Relaxed structures: R-3m B6P(0001) on F-43m SiC(111)B

1 cell of B6P(0001) on 4 of SiC(111)B, with [1-210] along [10-1]; the film is strained by +3.0% and +3.0% in the plane and −1.0% along its normal. The learned potential PET-MAD placed the film on the substrate, for up to three pairs of terminations. DFT then relaxed up to 6 Å on each side of the interface, with the rest of the substrate held and the rest of the film rigid, and the same atoms of each slab alone.

The interface (60 B, 36 C, 10 P and 36 Si atoms), relaxed in r2SCAN+rVV10:
142
Lattice="6.1523 0 0 -3.0762 5.3281 0 0 0 56" pbc="T T F"
C 3.077 1.777 7.408
Si 0.002 3.551 8.051
Si 1.597 0.923 8.299
Si 4.556 0.923 8.3
Si 3.076 3.485 8.298
C 0 1.791 8.758
C -1.524 4.432 8.752
C 1.525 4.432 8.756
C 3.077 1.776 9.113
Si 0 1.783 10.731
Si -1.533 4.436 10.729
Si 1.532 4.436 10.73
Si 3.076 1.774 10.889
C 6.152 0 11.336
C -1.523 2.673 11.383
C 1.521 2.672 11.382
C -0.001 5.307 11.383
Si 0 0 13.27
Si 3.076 0 13.27
Si -1.538 2.664 13.27
Si 1.538 2.664 13.27
C 1.538 0.888 13.898
C 4.614 0.888 13.898
C 0 3.552 13.898
C 3.076 3.552 13.898
Si 1.538 0.888 15.782
Si 4.614 0.888 15.782
Si 0 3.552 15.782
Si 3.076 3.552 15.782
C 0 1.776 16.41
C 3.076 1.776 16.41
C -1.538 4.44 16.41
C 1.538 4.44 16.41
Si 0 1.776 18.294
Si 3.076 1.776 18.294
Si -1.538 4.44 18.294
Si 1.538 4.44 18.294
C 0 0 18.922
C 3.076 0 18.922
C -1.538 2.664 18.922
C 1.538 2.664 18.922
Si 0 0 20.805
Si 3.076 0 20.805
Si -1.538 2.664 20.805
Si 1.538 2.664 20.805
C 1.538 0.888 21.433
C 4.614 0.888 21.433
C 0 3.552 21.433
C 3.076 3.552 21.433
Si 1.538 0.888 23.317
Si 4.614 0.888 23.317
Si 0 3.552 23.317
Si 3.076 3.552 23.317
C 3.076 1.776 23.923
C 0 1.769 23.95
C -1.544 4.444 23.95
C 1.544 4.443 23.95
Si -0.001 1.759 25.841
Si 3.075 1.776 25.798
Si -1.554 4.449 25.841
Si 1.552 4.449 25.841
C 3.075 0.005 26.424
C 1.541 2.662 26.425
C 4.609 2.662 26.423
C 6.151 0 26.555
Si 3.073 0.068 28.285
Si 1.598 2.629 28.286
Si 4.554 2.632 28.285
Si 6.15 0.001 28.531
C 4.584 0.904 29.049
C 1.563 0.905 29.051
C 3.074 3.522 29.05
B 2.159 1.248 30.516
B 3.991 1.247 30.516
B 3.076 2.834 30.516
P 0 3.552 31.027
B 3.074 0.097 31.541
B 1.622 2.617 31.542
B 4.53 2.615 31.541
B 1.639 0.949 32.195
B 4.51 0.945 32.194
B 3.078 3.434 32.195
P 6.151 0 32.695
B 3.072 0.673 33.244
B 2.121 2.331 33.244
B 4.032 2.325 33.244
B -0.958 2.992 34.375
B 0.963 3.006 34.375
B -0.008 4.661 34.376
P -0.001 0.001 34.95
B 0.016 1.919 35.421
B -1.429 4.354 35.423
B 1.409 4.385 35.424
B -1.409 2.72 36.106
B 1.425 2.748 36.104
B -0.019 5.188 36.104
P 3.076 1.776 36.587
B 0.003 2.446 37.147
B -0.96 4.102 37.149
B 0.954 4.109 37.148
B -0.004 1.107 38.278
B -2.115 4.779 38.278
B 2.117 4.772 38.279
P 3.075 1.778 38.838
B 1.409 0.833 39.323
B 4.723 0.802 39.321
B 3.093 3.695 39.32
B -0.019 1.636 40.003
B -1.652 4.524 40.002
B 1.667 4.496 40.005
P -0.001 3.552 40.486
B 5.192 0.55 41.048
B 0.954 0.557 41.047
B 3.08 4.222 41.046
B 2.117 1.22 42.177
B 4.037 1.227 42.177
B 3.072 2.883 42.177
P -0.001 3.554 42.737
B 3.093 0.143 43.218
B 1.647 2.578 43.22
B 4.485 2.609 43.222
B 1.667 0.944 43.904
B 4.501 0.972 43.901
B 3.057 3.412 43.902
P -3.076 5.327 44.341
B 3.082 0.66 44.938
B 2.107 2.327 44.941
B 4.038 2.339 44.939
B -0.957 3.002 46.067
B 0.953 2.999 46.07
B 0.004 4.652 46.067
P 6.15 0 46.592
B -0.004 1.864 47.101
B -1.463 4.397 47.097
B 1.463 4.395 47.102
B -1.504 2.687 47.762
B 1.501 2.686 47.767
B 0 5.287 47.764
P 3.076 1.774 48.424
B -0.002 2.622 48.649
B -0.81 4.022 48.646
B 0.808 4.022 48.653

The strained slab of R-3m B6P(0001) alone (60 B and 10 P atoms), relaxed in r2SCAN+rVV10:
70
Lattice="6.1523 0 0 -3.0762 5.3281 0 0 0 32" pbc="T T F"
B 2.275 1.321 6.981
B 3.864 1.319 6.981
B 3.071 2.696 6.98
P -0.006 3.555 7.215
B 3.068 0.049 7.875
B 1.573 2.645 7.874
B 4.569 2.642 7.874
B 1.613 0.941 8.544
B 4.525 0.936 8.544
B 3.073 3.46 8.543
P 6.147 0.003 9.053
B 3.067 0.684 9.58
B 2.124 2.33 9.579
B 4.02 2.324 9.579
B -0.961 2.996 10.709
B 0.957 3.009 10.709
B -0.013 4.661 10.71
P 6.146 0.003 11.295
B 0.012 1.921 11.758
B -1.434 4.356 11.76
B 1.404 4.388 11.761
B -1.414 2.722 12.443
B 1.42 2.75 12.441
B -0.024 5.191 12.441
P 3.071 1.778 12.925
B -0.001 2.448 13.484
B -0.965 4.104 13.486
B 0.95 4.111 13.485
B -0.008 1.109 14.615
B -2.12 4.781 14.616
B 2.112 4.774 14.616
P 3.071 1.78 15.175
B 1.404 0.836 15.66
B 4.719 0.804 15.659
B 3.088 3.697 15.657
B -0.024 1.639 16.34
B -1.656 4.526 16.34
B 1.662 4.498 16.342
P -0.005 3.554 16.823
B 0.95 0.559 17.384
B 5.188 0.552 17.385
B 3.075 4.224 17.383
B 2.112 1.222 18.515
B 4.032 1.229 18.514
B 3.068 2.885 18.514
P -0.006 3.556 19.074
B 3.088 0.145 19.556
B 1.642 2.58 19.558
B 4.48 2.611 19.559
B 1.662 0.946 20.241
B 4.496 0.974 20.238
B 3.053 3.414 20.239
P 6.148 0.001 20.678
B 3.078 0.662 21.276
B 2.102 2.329 21.278
B 4.033 2.341 21.276
B -0.961 3.005 22.404
B 0.948 3.001 22.407
B -0.001 4.654 22.404
P 6.145 0.003 22.929
B -0.009 1.867 23.438
B -1.468 4.4 23.434
B 1.458 4.397 23.439
B -1.508 2.689 24.099
B 1.497 2.688 24.104
B -0.005 5.289 24.101
P 3.072 1.776 24.761
B -0.007 2.624 24.986
B -0.815 4.024 24.983
B 0.803 4.024 24.99

The interface (60 B, 36 C, 10 P and 36 Si atoms), relaxed in r2SCAN+rVV10:
142
Lattice="6.1523 0 0 -3.0762 5.3281 0 0 0 53.76" pbc="T T F"
Si 0.001 0.042 6.865
Si -1.5 2.639 6.864
Si 1.499 2.637 6.863
C 1.515 0.898 7.147
C 0.001 3.517 7.149
C 3.075 3.548 7.106
C 4.641 0.9 7.15
Si 1.546 0.883 9.029
Si 4.609 0.883 9.03
Si 0 3.559 9.029
Si 3.076 3.551 9.115
C 0.001 1.776 9.685
C 3.077 1.772 9.666
C -1.536 4.441 9.665
C 1.535 4.441 9.666
Si 0 1.776 11.564
Si 3.076 1.776 11.564
Si -1.538 4.44 11.564
Si 1.538 4.44 11.564
C 0 0 12.192
C 3.076 0 12.192
C -1.538 2.664 12.192
C 1.538 2.664 12.192
Si 0 0 14.075
Si 3.076 0 14.075
Si -1.538 2.664 14.075
Si 1.538 2.664 14.075
C 1.538 0.888 14.703
C 4.614 0.888 14.703
C 0 3.552 14.703
C 3.076 3.552 14.703
Si 1.538 0.888 16.587
Si 4.614 0.888 16.587
Si 0 3.552 16.587
Si 3.076 3.552 16.587
C 0 1.776 17.215
C 3.076 1.776 17.215
C -1.538 4.44 17.215
C 1.538 4.44 17.215
Si 0 1.776 19.099
Si 3.076 1.776 19.099
Si -1.538 4.44 19.099
Si 1.538 4.44 19.099
C 0 0 19.727
C 3.076 0 19.727
C -1.538 2.664 19.727
C 1.538 2.664 19.727
Si 0 0 21.61
Si 3.076 0 21.61
Si -1.538 2.664 21.61
Si 1.538 2.664 21.61
C 1.538 0.888 22.238
C 4.614 0.888 22.238
C 0 3.552 22.238
C 3.076 3.552 22.238
Si 1.533 0.883 24.104
Si 4.619 0.885 24.102
Si -0.002 3.552 24.126
Si 3.078 3.558 24.104
C 3.077 1.775 24.679
C 0 1.771 24.771
C -1.543 4.442 24.773
C 1.542 4.442 24.771
Si 3.074 1.776 26.489
Si 0 1.712 26.628
Si -1.593 4.471 26.63
Si 1.594 4.471 26.628
C -1.538 2.665 27.308
C 1.537 2.664 27.307
C -0.001 5.326 27.308
C 0 0 27.378
Si 0.016 3.547 28.398
B 3.074 0.749 28.765
B 2.183 2.292 28.769
B 3.966 2.289 28.765
P 6.151 0 29.236
B 1.634 0.944 29.793
B 4.516 0.942 29.789
B 3.079 3.44 29.793
B 3.073 0.122 30.472
B 1.646 2.604 30.476
B 4.509 2.6 30.472
P 0 3.552 30.925
B 2.109 1.221 31.509
B 4.044 1.213 31.505
B 3.08 2.89 31.508
B 5.195 0.544 32.653
B 0.953 0.557 32.655
B 3.086 4.223 32.654
P 0.002 3.551 33.255
B -0.019 1.636 33.706
B -1.649 4.522 33.708
B 1.671 4.494 33.704
B 1.409 0.832 34.387
B 4.728 0.801 34.389
B 3.094 3.69 34.387
P 3.077 1.774 34.871
B -0.003 1.103 35.432
B -2.115 4.777 35.431
B 2.121 4.769 35.43
B 0.006 2.443 36.562
B -0.96 4.102 36.562
B 0.958 4.106 36.561
P 3.078 1.775 37.121
B -1.405 2.718 37.603
B 1.427 2.746 37.606
B -0.019 5.188 37.605
B 0.017 1.914 38.286
B -1.424 4.354 38.288
B 1.409 4.384 38.286
P -3.075 5.326 38.77
B -0.955 2.993 39.329
B 0.961 3.002 39.33
B -0.002 4.655 39.331
B 3.082 0.667 40.461
B 2.116 2.326 40.461
B 4.034 2.33 40.46
P -3.074 5.327 41.02
B 1.671 0.942 41.502
B 4.503 0.97 41.505
B 3.057 3.412 41.504
B 3.094 0.138 42.185
B 1.652 2.577 42.187
B 4.485 2.608 42.185
P 0.001 3.548 42.624
B 2.114 1.21 43.222
B 4.046 1.222 43.222
B 3.07 2.888 43.224
B 0.956 0.544 44.35
B 5.199 0.551 44.351
B 3.075 4.224 44.353
P 0 3.551 44.875
B 0.002 1.687 45.38
B -1.614 4.48 45.386
B 1.614 4.485 45.384
B 1.504 0.865 46.047
B 4.653 0.867 46.045
B 3.078 3.592 46.05
P 3.076 1.772 46.707
B 0.003 0.934 46.929
B -2.264 4.861 46.936
B 2.271 4.862 46.933
